Relaxed point defects in Mg2Cd2Te3Se (Cm)

Each is one defect in a periodic cell, named by the atoms that it adds and removes. Nearby atoms may have rearranged, and its site needn't be the most stable one. Unless it was free, the lattice is the bulk crystal's, which may come from another functional.

Cd in place of one Se atom (Cd13Mg12Se5Te18, charge +2), relaxed in r2SCAN+rVV10:
48
Lattice="6.0814 -6.7476 7.6611 6.0814 6.7476 7.6611 -8.8064 -6.7476 7.6806" pbc="T T T"
Mg -0.774 -2.275 3.957
Te 2.02 -2.365 4.303
Te 2.016 2.363 4.304
Cd 2.215 -0.001 5.643
Cd 2.844 -4.543 5.85
Se -1.907 -2.245 6.269
Mg -1.448 -4.496 7.497
Mg 6.106 -2.706 7.759
Mg 6.107 2.697 7.752
Te -6.167 -6.747 8.045
Te 1.258 -4.527 8.123
Te 1.234 -0.001 8.187
Cd 2.123 -6.75 9.547
Cd -5.401 -4.584 9.583
Cd 1.986 -2.298 9.579
Cd 1.988 2.297 9.574
Te -2.654 -4.431 10.04
Te 4.86 -6.741 10.077
Te 4.749 -2.221 10.076
Te 4.751 2.226 10.073
Mg -1.928 -6.742 11.291
Mg 5.304 -4.465 11.623
Mg -2.087 -2.217 11.63
Mg 5.327 0.003 11.65
Te 0.754 -6.749 12.028
Te 0.66 -2.236 12.028
Te 8.07 -0.001 12.039
Te 0.658 2.234 12.023
Cd 1.589 -9.054 13.4
Cd 1.585 -4.447 13.402
Cd 1.558 0.002 13.421
Cd 8.931 -2.208 13.507
Se -3.333 -11.335 13.891
Se 4.171 -4.503 13.933
Se -3.33 -2.163 13.892
Se 4.147 0.001 13.936
Cd -1.743 -6.75 14.246
Mg 4.6 -6.747 15.202
Mg 4.634 -2.252 15.156
Te 0.001 -8.982 15.763
Te 0.003 -4.511 15.767
Te 7.341 -2.222 15.779
Cd 0.685 -2.161 17.245
Cd 0.678 -6.747 17.359
Te 3.432 -6.744 17.731
Te 3.431 -2.307 17.7
Mg 3.991 -4.523 19.291
Mg 3.268 -6.748 22.862

Cd in place of one Se atom (Cd13Mg12Se5Te18, charge +4), relaxed in r2SCAN+rVV10:
48
Lattice="6.0814 -6.7476 7.6611 6.0814 6.7476 7.6611 -8.8064 -6.7476 7.6806" pbc="T T T"
Mg -0.866 -2.281 3.963
Te 1.93 -2.382 4.284
Te 1.925 2.389 4.283
Cd 2.059 0.004 5.586
Cd 2.777 -4.508 5.879
Se -1.955 -2.202 6.27
Mg -1.511 -4.456 7.436
Te -6.242 -6.746 7.962
Te 1.175 -4.499 8.141
Mg 6.164 -3.072 8.075
Mg 6.162 3.068 8.074
Te 1.183 0.002 8.151
Cd 2.261 -6.749 9.274
Cd 1.94 -2.263 9.549
Cd 1.94 2.266 9.547
Cd -5.37 -4.833 9.721
Te 4.894 -6.746 10.036
Te -2.674 -4.385 9.993
Te 4.667 -2.195 10.129
Te 4.667 2.203 10.133
Mg -1.575 -6.751 10.652
Mg 5.21 -4.46 11.621
Mg -2.145 -2.218 11.662
Mg 5.303 0.002 11.699
Te 0.851 -6.749 11.948
Te 0.594 -2.18 11.99
Te 0.592 2.184 11.987
Te 8.023 0.004 12.106
Cd 1.6 -9.192 13.345
Cd 1.596 -4.304 13.344
Cd 1.576 0.005 13.399
Cd 8.861 -2.233 13.535
Se -3.405 -11.297 13.898
Se 4.123 -4.548 13.928
Se -3.404 -2.199 13.898
Se 4.122 0 13.976
Cd -0.44 -6.752 14.409
Mg 4.571 -2.295 15.093
Mg 4.554 -6.747 15.238
Te 0.01 -9.087 15.829
Te 0.008 -4.415 15.829
Te 7.256 -2.247 15.797
Cd 0.711 -1.917 17.376
Cd 0.672 -6.752 17.493
Te 3.408 -2.366 17.649
Te 3.403 -6.747 17.76
Mg 3.934 -4.53 19.323
Mg 3.17 -6.748 22.758

Cd in place of one Se atom (Cd13Mg12Se5Te18, charge -2), relaxed in r2SCAN+rVV10:
48
Lattice="6.0814 -6.7476 7.6611 6.0814 6.7476 7.6611 -8.8064 -6.7476 7.6806" pbc="T T T"
Mg -0.563 -2.182 4.054
Te 2.168 -1.922 4.566
Te 2.172 1.932 4.565
Cd 2.791 -4.393 5.628
Se -1.957 -2.213 6.258
Cd 3.812 -0.001 6.97
Mg -1.396 -4.465 7.446
Mg 5.619 -2.387 7.393
Mg 5.618 2.377 7.388
Te -6.107 -6.743 8.128
Te 1.33 -4.49 8.071
Te 1.216 -0.004 8.214
Cd 2.297 -6.747 9.417
Cd 2.027 2.266 9.641
Cd -5.536 -4.462 9.713
Cd 2.028 -2.266 9.654
Te -2.666 -4.446 9.909
Te 5.009 -6.748 10.02
Te 4.802 -2.364 10.182
Te 4.8 2.364 10.178
Mg -1.695 -6.743 11.181
Mg -2.14 -2.271 11.588
Mg 5.293 0.001 11.563
Mg 5.521 -4.566 11.716
Te 1.005 -6.751 11.888
Te 8.039 0.007 12.008
Te 0.621 -2.275 12.08
Te 0.622 2.273 12.072
Cd 8.873 -2.342 13.284
Cd 1.516 0.002 13.462
Cd 1.442 -8.976 13.551
Cd 1.441 -4.528 13.551
Cd -2.467 -6.757 13.705
Se -3.384 -11.395 13.829
Se -3.384 -2.104 13.829
Se 4.124 -4.539 13.919
Se 4.154 -0.001 13.898
Mg 4.681 -2.287 15.106
Mg 4.607 -6.75 15.229
Te 7.409 -2.254 15.727
Te -0.275 -9.024 15.779
Te -0.275 -4.469 15.778
Cd 0.53 -6.745 17.202
Cd 0.542 -2.281 17.375
Te 3.413 -2.295 17.57
Te 3.323 -6.742 17.71
Mg 3.941 -4.466 19.251
Mg 3.363 -6.75 22.782

Cd in place of one Se atom (Cd13Mg12Se5Te18, charge -4), loosely relaxed in r2SCAN+rVV10:
48
Lattice="6.0814 -6.7476 7.6611 6.0814 6.7476 7.6611 -8.8064 -6.7476 7.6806" pbc="T T T"
Mg -0.67 -2.182 4.021
Te 2.043 -1.982 4.494
Te 2.045 1.984 4.498
Cd 2.821 -4.38 5.625
Cd 4.315 0.005 6.048
Se -2.023 -2.177 6.253
Mg -1.401 -4.447 7.402
Mg 5.632 -2.183 7.462
Mg 5.637 2.18 7.472
Te 1.325 -0.002 7.909
Te 1.321 -4.498 8.04
Te -6.118 -6.743 8.131
Cd 1.932 -2.158 9.527
Cd 1.935 2.16 9.518
Cd 2.156 -6.744 9.553
Cd -5.316 -4.543 9.804
Te -2.491 -4.487 9.938
Te 4.921 -6.746 9.988
Te 4.693 -2.348 10.196
Te 4.695 2.353 10.201
Mg 5.299 0.001 11.541
Mg -2.148 -2.301 11.635
Mg -2.458 -6.755 11.658
Mg 5.413 -4.559 11.679
Te 0.657 -6.746 11.885
Te 0.629 -2.274 12.035
Te 8.064 -0.001 11.988
Te 0.627 2.273 12.024
Cd 8.908 -2.366 13.29
Cd 1.477 0.002 13.448
Cd 1.362 -8.914 13.524
Cd 1.367 -4.585 13.528
Se -3.362 -11.294 13.893
Se 4.062 -4.571 13.913
Se -3.359 -2.205 13.897
Se 4.133 0.001 13.875
Cd -1.763 -6.75 14.294
Mg 4.681 -2.3 15.059
Mg 4.669 -6.748 15.282
Te 7.401 -2.243 15.702
Te -0.147 -9.176 15.9
Te -0.146 -4.323 15.9
Cd 0.537 -6.749 17.141
Cd 0.756 -2.199 17.458
Te 3.582 -2.265 17.59
Te 3.348 -6.747 17.767
Mg 3.93 -4.446 19.292
Mg 3.332 -6.747 22.753

Cd in place of one Se atom (Cd13Mg12Se5Te18, charge +3, atomic moments summing to 0.4 μB), relaxed in r2SCAN+rVV10:
48
Lattice="6.0814 -6.7476 7.6611 6.0814 6.7476 7.6611 -8.8064 -6.7476 7.6806" pbc="T T T"
Mg -0.814 -2.286 3.964
Te 1.979 -2.378 4.286
Te 1.981 2.382 4.286
Cd 2.122 0.002 5.601
Cd 2.816 -4.525 5.859
Se -1.912 -2.236 6.281
Mg -1.469 -4.493 7.481
Mg 6.153 -2.896 7.921
Mg 6.148 2.89 7.919
Te -6.209 -6.742 7.997
Te 1.227 -4.511 8.125
Te 1.211 -0.003 8.163
Cd 2.169 -6.747 9.437
Cd -5.404 -4.665 9.612
Cd 1.963 -2.282 9.564
Cd 1.957 2.279 9.558
Te -2.67 -4.414 10.024
Te 4.863 -6.743 10.077
Te 4.712 -2.21 10.102
Te 4.706 2.212 10.101
Mg -1.814 -6.749 11.104
Mg 5.268 -4.457 11.629
Mg -2.106 -2.222 11.644
Mg 5.319 0.002 11.672
Te 0.814 -6.747 12.009
Te 0.636 -2.22 12.011
Te 0.634 2.222 12.009
Te 8.05 -0.001 12.071
Cd 1.617 -9.11 13.375
Cd 1.614 -4.386 13.379
Cd 1.562 0.003 13.401
Cd 8.901 -2.22 13.521
Se -3.363 -11.323 13.892
Se 4.168 -4.515 13.944
Se -3.36 -2.172 13.893
Se 4.131 0.001 13.947
Cd -1.211 -6.75 14.223
Mg 4.612 -2.255 15.139
Mg 4.58 -6.749 15.218
Mg 12.019 0.001 15.15
Te 0.011 -8.976 15.766
Te 0.008 -4.519 15.768
Te 7.308 -2.234 15.785
Cd 0.677 -2.077 17.272
Cd 0.691 -6.749 17.432
Te 3.432 -6.748 17.749
Te 3.412 -2.335 17.682
Mg 3.973 -4.527 19.305

Cd in place of one Se atom (Cd13Mg12Se5Te18, charge -1, atomic moments summing to 0.3 μB), relaxed in r2SCAN+rVV10:
48
Lattice="6.0814 -6.7476 7.6611 6.0814 6.7476 7.6611 -8.8064 -6.7476 7.6806" pbc="T T T"
Mg -0.556 -2.176 4.057
Te 2.192 -1.933 4.578
Te 2.198 1.935 4.584
Cd 2.782 -4.411 5.646
Se -1.953 -2.215 6.254
Cd 3.743 -0.013 6.833
Mg -1.407 -4.465 7.452
Mg 5.714 -2.408 7.526
Mg 5.71 2.408 7.521
Te -6.129 -6.746 8.107
Te 1.319 -4.502 8.075
Te 1.212 -0.003 8.198
Cd 2.321 -6.747 9.417
Cd 1.989 -2.27 9.642
Cd 1.985 2.268 9.634
Cd -5.555 -4.489 9.704
Te -2.696 -4.435 9.915
Te 5.03 -6.745 10.021
Te 4.774 -2.356 10.189
Te 4.772 2.352 10.184
Mg -1.679 -6.743 11.111
Mg -2.154 -2.268 11.592
Mg 5.291 -0.001 11.582
Mg 5.53 -4.573 11.724
Te 1.001 -6.749 11.871
Te 8.039 0.004 12.007
Te 0.605 -2.264 12.071
Te 0.606 2.261 12.068
Cd 8.862 -2.33 13.306
Cd 1.463 -8.986 13.501
Cd 1.461 -4.514 13.502
Cd 1.521 0 13.457
Cd -2.397 -6.745 13.688
Se -3.386 -11.338 13.853
Se 4.128 -4.536 13.917
Se -3.387 -2.154 13.853
Se 4.149 0 13.905
Mg 4.672 -2.284 15.113
Mg 4.598 -6.75 15.223
Te 7.398 -2.243 15.735
Te -0.249 -9.009 15.758
Te -0.253 -4.481 15.759
Cd 0.534 -6.745 17.216
Cd 0.53 -2.258 17.363
Te 3.389 -2.307 17.579
Te 3.32 -6.744 17.715
Mg 3.929 -4.474 19.253
Mg 3.339 -6.746 22.769

Cd in place of one Se atom (Cd13Mg12Se5Te18, charge -3, atomic moments summing to 0.3 μB), loosely relaxed in r2SCAN+rVV10:
48
Lattice="6.0814 -6.7476 7.6611 6.0814 6.7476 7.6611 -8.8064 -6.7476 7.6806" pbc="T T T"
Mg -0.672 -2.227 3.999
Te 2.038 -1.974 4.525
Te 2.036 1.98 4.522
Cd 2.781 -4.393 5.633
Cd 4.214 0.003 6.24
Se -1.991 -2.226 6.262
Mg 5.686 -2.309 7.333
Mg 5.683 2.306 7.335
Mg -1.422 -4.487 7.464
Te 1.345 0.002 7.933
Te -6.131 -6.749 8.136
Te 1.303 -4.495 8.063
Cd 2.13 -6.747 9.527
Cd 1.964 -2.163 9.538
Cd 1.964 2.168 9.535
Cd -5.394 -4.543 9.804
Te 4.881 -6.742 10.028
Te -2.567 -4.508 10.008
Te 4.743 -2.322 10.098
Te 4.744 2.332 10.1
Mg 5.282 0.004 11.523
Mg -2.135 -2.261 11.609
Mg -2.298 -6.75 11.697
Mg 5.409 -4.51 11.659
Te 0.704 -6.749 11.919
Te 0.637 -2.273 12.025
Te 8.04 0.003 11.979
Te 0.636 2.268 12.024
Cd 8.864 -2.349 13.292
Cd 1.468 -0.002 13.45
Cd 1.417 -8.948 13.527
Cd 1.417 -4.553 13.527
Se -3.388 -11.375 13.844
Se -3.388 -2.121 13.847
Se 4.091 -4.523 13.923
Se 4.124 0 13.87
Cd -1.731 -6.75 14.33
Mg 4.656 -2.261 15.125
Mg 4.697 -6.748 15.219
Te 7.383 -2.251 15.72
Te -0.147 -9.156 15.875
Te -0.15 -4.345 15.873
Cd 0.56 -6.75 17.17
Cd 0.681 -2.211 17.466
Te 3.368 -6.749 17.699
Te 3.51 -2.241 17.667
Mg 3.946 -4.487 19.266
Mg 3.317 -6.747 22.82

Cd in place of one Te atom (Cd13Mg12Se6Te17, charge +2), relaxed in r2SCAN+rVV10:
48
Lattice="6.0814 -6.7476 7.6611 6.0814 6.7476 7.6611 -8.8064 -6.7476 7.6806" pbc="T T T"
Mg -0.801 -2.273 3.962
Te 1.995 -2.203 4.371
Te 1.995 2.199 4.37
Cd 2.877 -4.506 5.787
Cd 2.92 -0.003 5.88
Se -1.931 -2.234 6.27
Mg -1.428 -4.47 7.499
Mg 5.968 -2.25 7.554
Mg 5.965 2.25 7.552
Te 1.291 -4.45 8.091
Te 1.28 0.001 8.135
Cd 1.912 -6.75 9.515
Cd -6.911 -6.748 9.511
Cd 1.996 -2.236 9.644
Cd 1.996 2.237 9.641
Cd -5.329 -4.272 9.686
Te 4.764 -6.746 10.042
Te -2.62 -4.538 10.053
Te 4.776 -2.232 10.082
Te 4.774 2.239 10.08
Mg 5.282 -4.471 11.622
Mg -2.156 -2.234 11.597
Mg 5.396 0.004 11.623
Mg -2.112 -6.747 11.682
Te 0.663 -6.751 12.005
Te 8.145 0.001 12.008
Te 0.602 -2.28 12.098
Te 0.603 2.283 12.095
Cd 1.763 0.002 13.029
Cd 1.556 -4.541 13.45
Cd 8.957 -2.242 13.445
Cd 1.558 -8.958 13.451
Se -3.297 -11.23 13.925
Se 4.149 -4.513 13.93
Se -3.299 -2.264 13.925
Se 4.193 0.001 13.933
Se -3.284 -6.748 13.973
Mg 11.839 0 15.083
Mg 4.653 -6.746 15.188
Mg 4.649 -2.278 15.16
Te -0.101 -8.995 15.72
Te -0.104 -4.502 15.717
Te 7.369 -2.3 15.748
Cd 0.657 -6.748 17.228
Cd 0.747 -2.475 17.344
Te 3.42 -6.744 17.707
Te 3.457 -2.207 17.712
Mg 3.926 -4.505 19.258

Cd in place of one Te atom (Cd13Mg12Se6Te17, charge +4), loosely relaxed in r2SCAN+rVV10:
48
Lattice="6.0814 -6.7476 7.6611 6.0814 6.7476 7.6611 -8.8064 -6.7476 7.6806" pbc="T T T"
Cd 1.317 0 2.99
Mg -0.865 -2.369 3.932
Te 2.03 -2.279 4.393
Te 2.022 2.282 4.393
Cd 2.924 -4.705 5.824
Cd 2.983 0.004 5.982
Se -1.9 -2.229 6.243
Mg -1.438 -4.459 7.464
Mg 5.958 -2.247 7.529
Mg 5.962 2.25 7.533
Te 1.301 -4.398 8.032
Te 1.253 0.001 8.106
Cd 1.56 -6.746 9.433
Cd 2.013 -2.206 9.624
Cd 2.012 2.209 9.623
Cd -5.173 -3.914 9.846
Te 4.687 -6.746 9.986
Te 4.783 -2.194 10.035
Te 4.784 2.198 10.036
Te -2.537 -4.523 10.057
Mg 5.212 -4.374 11.594
Mg -2.081 -2.201 11.562
Mg 5.38 0.002 11.628
Mg -2.09 -6.745 11.678
Te 8.15 -0.003 11.853
Te 0.688 -6.751 12.027
Te 0.646 -2.265 12.067
Te 0.646 2.263 12.067
Cd 1.848 -0.001 12.963
Cd 1.614 -8.991 13.389
Cd 1.605 -4.51 13.391
Cd 9.015 -2.046 13.488
Se -3.277 -11.225 13.878
Se 4.175 -4.517 13.903
Se -3.269 -2.266 13.882
Se 4.237 0 13.941
Se -3.247 -6.745 13.957
Mg 11.576 0.004 14.97
Mg 4.644 -2.29 15.124
Mg 4.636 -6.745 15.158
Te -0.104 -9.026 15.62
Te -0.101 -4.473 15.63
Te 7.383 -2.345 15.693
Cd 0.69 -6.753 17.058
Cd 0.918 -2.837 17.51
Te 3.415 -6.747 17.665
Te 3.547 -2.222 17.719
Mg 3.998 -4.545 19.224

Cd in place of one Te atom (Cd13Mg12Se6Te17, charge -4), relaxed in r2SCAN+rVV10:
48
Lattice="6.0814 -6.7476 7.6611 6.0814 6.7476 7.6611 -8.8064 -6.7476 7.6806" pbc="T T T"
Mg -0.649 -2.264 3.964
Te 2.103 -2.212 4.384
Te 2.107 2.205 4.373
Cd 2.813 -4.506 5.826
Cd 2.542 0 6.084
Se -1.594 -2.345 6.338
Mg -1.322 -4.654 7.514
Mg 5.975 -2.233 7.526
Te -6.083 -6.753 7.883
Te 1.392 -4.758 8.206
Te 1.124 -0.004 8.47
Cd -5.578 -4.48 9.44
Cd 1.875 -2.449 9.698
Cd 1.875 2.437 9.696
Te -2.786 -4.467 9.964
Te 5.044 -6.742 10.054
Te 4.735 -2.259 10.064
Te 4.736 2.264 10.06
Cd 2.137 -6.771 10.474
Mg -2.598 -6.742 11.64
Mg 5.437 -4.475 11.628
Mg -1.937 -2.35 11.638
Mg 5.278 0.004 11.649
Te 8.072 -0.006 11.986
Cd -0.039 -6.674 12.114
Te 0.775 -10.701 12.229
Te 0.775 -2.822 12.233
Cd 1.004 -0.013 12.715
Cd 1.952 -8.17 13.365
Cd 1.979 -5.317 13.448
Cd 8.907 -2.256 13.478
Se 3.983 0.001 13.842
Se -3.308 -11.235 13.897
Se -3.3 -2.265 13.895
Se -3.617 -6.75 14.049
Se 4.513 -4.394 14.012
Mg 4.506 -6.75 15.201
Mg -2.826 -4.521 15.203
Mg 4.767 -2.081 15.183
Te -0.116 -8.962 15.655
Te -0.115 -4.518 15.684
Te 7.485 -2.003 15.858
Cd 0.518 -2.253 17.129
Cd 0.602 -6.751 17.192
Te 3.311 -2.277 17.64
Te 3.408 -6.748 17.84
Mg 4.145 -4.406 19.306
Mg 3.353 -6.749 22.804

Cd in place of one Te atom (Cd13Mg12Se6Te17, charge +3, atomic moments summing to 0.5 μB), relaxed in r2SCAN+rVV10:
48
Lattice="6.0814 -6.7476 7.6611 6.0814 6.7476 7.6611 -8.8064 -6.7476 7.6806" pbc="T T T"
Cd 1.701 -0.002 2.319
Mg -0.84 -2.309 3.963
Te 1.982 -2.18 4.384
Te 1.984 2.178 4.383
Cd 2.89 -4.564 5.764
Cd 2.962 -0.001 5.961
Se -1.922 -2.234 6.272
Mg -1.437 -4.474 7.487
Mg 5.96 -2.251 7.547
Mg 5.96 2.252 7.547
Te 1.298 -4.423 8.048
Te 1.275 0.001 8.147
Cd 1.829 -6.745 9.453
Cd 2.002 -2.237 9.644
Cd 1.999 2.24 9.643
Cd -5.283 -4.142 9.754
Te 4.77 -6.745 10.033
Te -2.597 -4.536 10.056
Te 4.78 -2.225 10.066
Te 4.778 2.231 10.064
Mg 5.243 -4.434 11.625
Mg -2.127 -2.224 11.582
Mg 5.382 0.003 11.617
Mg -2.084 -6.746 11.677
Te 8.141 -0.001 11.938
Te 0.699 -6.75 11.988
Te 0.617 -2.287 12.089
Te 0.615 2.284 12.09
Cd 1.798 -0.001 12.978
Cd 1.58 -8.963 13.429
Cd 1.577 -4.538 13.431
Cd 8.971 -2.187 13.427
Se -3.297 -11.225 13.903
Se 4.157 -4.515 13.932
Se -3.297 -2.268 13.903
Se 4.205 0 13.929
Se -3.251 -6.747 13.967
Mg 11.695 0.002 15.03
Mg 4.641 -2.275 15.146
Mg 4.656 -6.747 15.179
Te -0.106 -9.004 15.681
Te -0.105 -4.492 15.685
Te 7.376 -2.32 15.708
Cd 0.686 -6.75 17.167
Cd 0.799 -2.603 17.415
Te 3.431 -6.745 17.691
Te 3.484 -2.208 17.716
Mg 3.952 -4.517 19.242

Cd in place of one Te atom (Cd13Mg12Se6Te17, charge -3, atomic moments summing to 0.4 μB), relaxed in r2SCAN+rVV10:
48
Lattice="6.0814 -6.7476 7.6611 6.0814 6.7476 7.6611 -8.8064 -6.7476 7.6806" pbc="T T T"
Mg -0.704 -2.258 4.009
Te 2.109 2.269 4.295
Te 2.049 -2.309 4.431
Cd 2.799 -4.562 5.94
Cd 2.599 0.015 5.909
Se -1.763 -2.298 6.344
Mg -1.345 -4.562 7.575
Te -6.127 -6.751 8.054
Te 1.354 -4.81 8.326
Te 1.219 -0.056 8.331
Cd -5.588 -4.316 9.349
Cd 1.92 -2.424 9.684
Cd 1.909 2.318 9.664
Te -2.833 -4.425 9.977
Te 4.97 -6.736 10.099
Te 4.768 -2.258 10.072
Te 4.754 2.261 10.078
Cd 2.08 -6.981 10.413
Mg -2.599 -6.728 11.602
Mg -1.997 -2.315 11.646
Mg 5.306 0.004 11.648
Mg 5.432 -4.472 11.655
Te 8.093 -0.005 11.99
Cd -0.071 -6.376 12.145
Te 0.746 -2.565 12.208
Te 0.723 2.482 12.177
Cd 1.825 -8.316 12.95
Cd 1.35 -0.034 13.181
Cd 2.054 -5.152 13.263
Cd 8.927 -2.252 13.479
Se -3.323 -11.249 13.944
Se -3.303 -2.256 13.927
Se 4.071 0.01 13.909
Se -3.589 -6.741 14.021
Se 4.535 -4.42 14.063
Mg -2.818 -8.964 15.196
Mg 4.611 -6.769 15.248
Mg -2.808 -4.524 15.21
Mg 4.749 -2.126 15.262
Te -0.063 -8.842 15.452
Te -0.073 -4.504 15.602
Te 7.476 -2.101 15.859
Cd 0.574 -6.72 17.16
Cd 0.499 -2.335 17.202
Te 3.299 -2.298 17.694
Te 3.379 -6.758 17.801
Mg 4.061 -4.471 19.318
Mg 3.322 -6.753 22.85

One interstitial Mg atom (Cd24Mg25Se12Te36, charge +2), relaxed in r2SCAN+rVV10:
97
Lattice="13.5253 0 7.6513 2.725 0 -15.3417 1.3625 13.4952 -7.6708" pbc="T T T"
Mg 10.798 13.459 -19.084
Te 6.093 11.233 -18.713
Cd 6.996 9.006 -17.259
Cd 7.015 13.327 -17.156
Se 9.596 8.993 -16.776
Se 9.609 13.488 -16.779
Mg 10.11 11.229 -15.511
Te 5.383 4.489 -14.962
Te 5.35 9.045 -14.978
Te 12.823 11.228 -14.95
Cd 6.21 2.106 -13.502
Cd 6.208 6.873 -13.509
Cd 6.132 11.264 -13.453
Cd 13.558 8.992 -13.448
Cd 13.533 13.454 -13.438
Te 8.926 2.239 -12.962
Te 8.924 6.738 -12.965
Te 16.333 8.992 -12.967
Te 8.888 11.247 -12.98
Te 16.318 13.471 -12.991
Mg 4.139 4.479 -12.492
Mg 9.435 4.49 -11.395
Mg 16.847 6.746 -11.419
Mg 9.433 9.013 -11.412
Mg 16.837 11.234 -11.407
Mg 9.414 13.487 -11.409
Te 4.729 2.217 -11.005
Te 12.19 4.491 -11.015
Te 4.728 6.748 -11.008
Te 12.188 9.003 -11.018
Te 4.73 11.235 -11.039
Te 12.174 13.485 -11.014
Cd 13.054 2.234 -9.623
Cd 13.052 6.751 -9.624
Cd 13.045 11.247 -9.585
Cd 5.632 13.463 -9.59
Cd 5.639 9.117 -9.502
Cd 5.634 4.479 -9.439
Se 15.671 2.233 -9.114
Se 8.24 4.488 -9.094
Se 15.668 6.754 -9.112
Se 8.237 8.981 -9.112
Se 15.664 11.248 -9.109
Se 8.233 13.48 -9.105
Mg 16.12 4.494 -7.952
Mg 16.144 9.006 -7.866
Mg 8.736 2.231 -7.83
Mg 8.73 6.748 -7.832
Mg 8.738 11.24 -7.846
Mg 16.144 13.478 -7.841
Te 3.99 0.018 -7.271
Te 11.474 2.198 -7.302
Te 11.467 6.788 -7.304
Te 3.992 8.959 -7.271
Te 11.453 11.253 -7.283
Te 3.989 13.434 -7.308
Te 3.968 4.489 -7.229
Cd 4.759 2.24 -5.754
Cd 11.918 4.495 -5.838
Cd 4.758 6.739 -5.754
Cd 12.165 9.029 -5.771
Cd 4.769 11.211 -5.79
Cd 12.194 13.486 -5.779
Te 7.525 2.245 -5.299
Te 14.913 4.492 -5.302
Te 7.524 6.734 -5.297
Te 14.951 9.01 -5.323
Te 7.524 11.23 -5.312
Te 14.969 13.489 -5.298
Mg 15.391 2.155 -3.704
Mg 8.072 4.49 -3.743
Mg 15.387 6.831 -3.709
Mg 8.05 8.989 -3.74
Mg 15.475 11.247 -3.739
Te 3.37 2.219 -3.32
Te 10.84 4.492 -3.299
Te 3.369 6.756 -3.318
Te 10.81 8.995 -3.344
Te 10.828 13.477 -3.346
Cd 4.363 4.487 -2.079
Cd 11.666 2.213 -1.899
Cd 11.665 6.773 -1.898
Cd 11.686 11.234 -1.914
Se 14.288 2.241 -1.407
Se 6.901 4.488 -1.418
Se 14.288 6.746 -1.41
Se 14.305 11.234 -1.439
Mg 7.395 2.22 -0.183
Mg 14.77 4.494 -0.165
Mg 7.395 6.756 -0.185
Mg 14.783 9.003 -0.168
Mg 14.782 13.476 -0.195
Te 10.098 2.245 0.412
Te 10.096 6.739 0.413
Cd 10.836 4.492 1.894
Te 13.608 4.496 2.381
Mg 14.123 2.242 3.919

One interstitial Cd atom (Cd25Mg24Se12Te36, charge +2), relaxed in r2SCAN+rVV10:
97
Lattice="13.5253 0 7.6513 2.725 0 -15.3417 1.3625 13.4952 -7.6708" pbc="T T T"
Mg 10.806 13.475 -19.074
Te 6.095 11.231 -18.703
Cd 7.002 9.003 -17.245
Cd 7.043 13.29 -17.119
Se 9.603 8.998 -16.766
Se 9.63 13.486 -16.762
Mg 10.125 11.227 -15.494
Te 5.421 4.498 -15.023
Te 5.354 9.043 -14.967
Te 12.835 11.232 -14.939
Cd 6.197 2.124 -13.488
Cd 6.199 6.87 -13.489
Cd 13.565 8.995 -13.437
Cd 6.137 11.259 -13.441
Cd 13.541 13.462 -13.429
Te 8.916 2.251 -12.952
Te 8.92 6.744 -12.954
Te 16.341 8.995 -12.962
Te 8.893 11.254 -12.968
Te 16.326 13.48 -12.986
Cd 4.175 4.497 -12.487
Mg 9.436 4.498 -11.387
Mg 16.847 6.747 -11.413
Mg 9.442 9.019 -11.405
Mg 16.839 11.241 -11.406
Te 4.744 2.179 -10.954
Te 12.191 4.498 -11.005
Te 4.744 6.815 -10.955
Te 12.196 9.005 -11.007
Te 4.732 11.26 -11.029
Te 12.178 13.491 -11.006
Cd 13.062 2.245 -9.611
Cd 13.062 6.752 -9.612
Cd 13.052 11.252 -9.58
Cd 5.639 13.488 -9.574
Cd 5.63 4.497 -9.441
Cd 5.68 9.198 -9.448
Se 15.677 2.239 -9.104
Se 8.239 4.498 -9.088
Se 15.677 6.757 -9.103
Se 8.267 9.005 -9.092
Se 15.671 11.252 -9.106
Mg 16.141 4.497 -7.934
Mg 16.149 9.01 -7.861
Mg 8.735 2.242 -7.827
Mg 8.734 6.754 -7.827
Mg 8.762 11.264 -7.825
Mg 16.146 13.484 -7.84
Te 3.992 0.017 -7.26
Te 11.471 2.201 -7.296
Te 11.47 6.797 -7.299
Te 3.994 8.974 -7.258
Te 11.473 11.26 -7.271
Te 3.99 13.449 -7.297
Te 3.967 4.494 -7.226
Cd 4.765 2.245 -5.76
Cd 11.892 4.5 -5.833
Cd 4.766 6.745 -5.761
Cd 12.177 9.03 -5.76
Cd 4.776 11.232 -5.773
Te 7.528 2.251 -5.293
Te 14.883 4.496 -5.3
Te 7.529 6.744 -5.292
Te 14.961 9.01 -5.317
Te 7.531 11.243 -5.298
Te 14.98 13.494 -5.292
Mg 8.057 0.002 -3.729
Mg 15.412 2.167 -3.701
Mg 8.084 4.497 -3.742
Mg 15.412 6.828 -3.704
Mg 8.057 8.997 -3.731
Mg 15.476 11.249 -3.734
Te 3.371 2.225 -3.324
Te 10.845 4.498 -3.284
Te 3.373 6.769 -3.325
Te 10.816 9.001 -3.337
Te 10.836 13.488 -3.338
Cd 4.406 4.497 -2.134
Cd 11.674 2.216 -1.888
Cd 11.674 6.781 -1.888
Cd 11.688 11.24 -1.91
Se 6.877 -0.001 -1.424
Se 14.295 2.247 -1.406
Se 6.921 4.497 -1.417
Se 14.296 6.75 -1.407
Se 14.307 11.238 -1.434
Mg 7.397 2.233 -0.169
Mg 14.77 4.499 -0.161
Mg 7.397 6.763 -0.171
Mg 14.784 9.007 -0.168
Mg 14.785 13.481 -0.19
Te 10.101 2.252 0.42
Te 10.1 6.747 0.42
Cd 10.841 0.002 1.903
Cd 10.836 4.499 1.904
Te 13.608 4.5 2.385
Mg 14.12 2.25 3.926
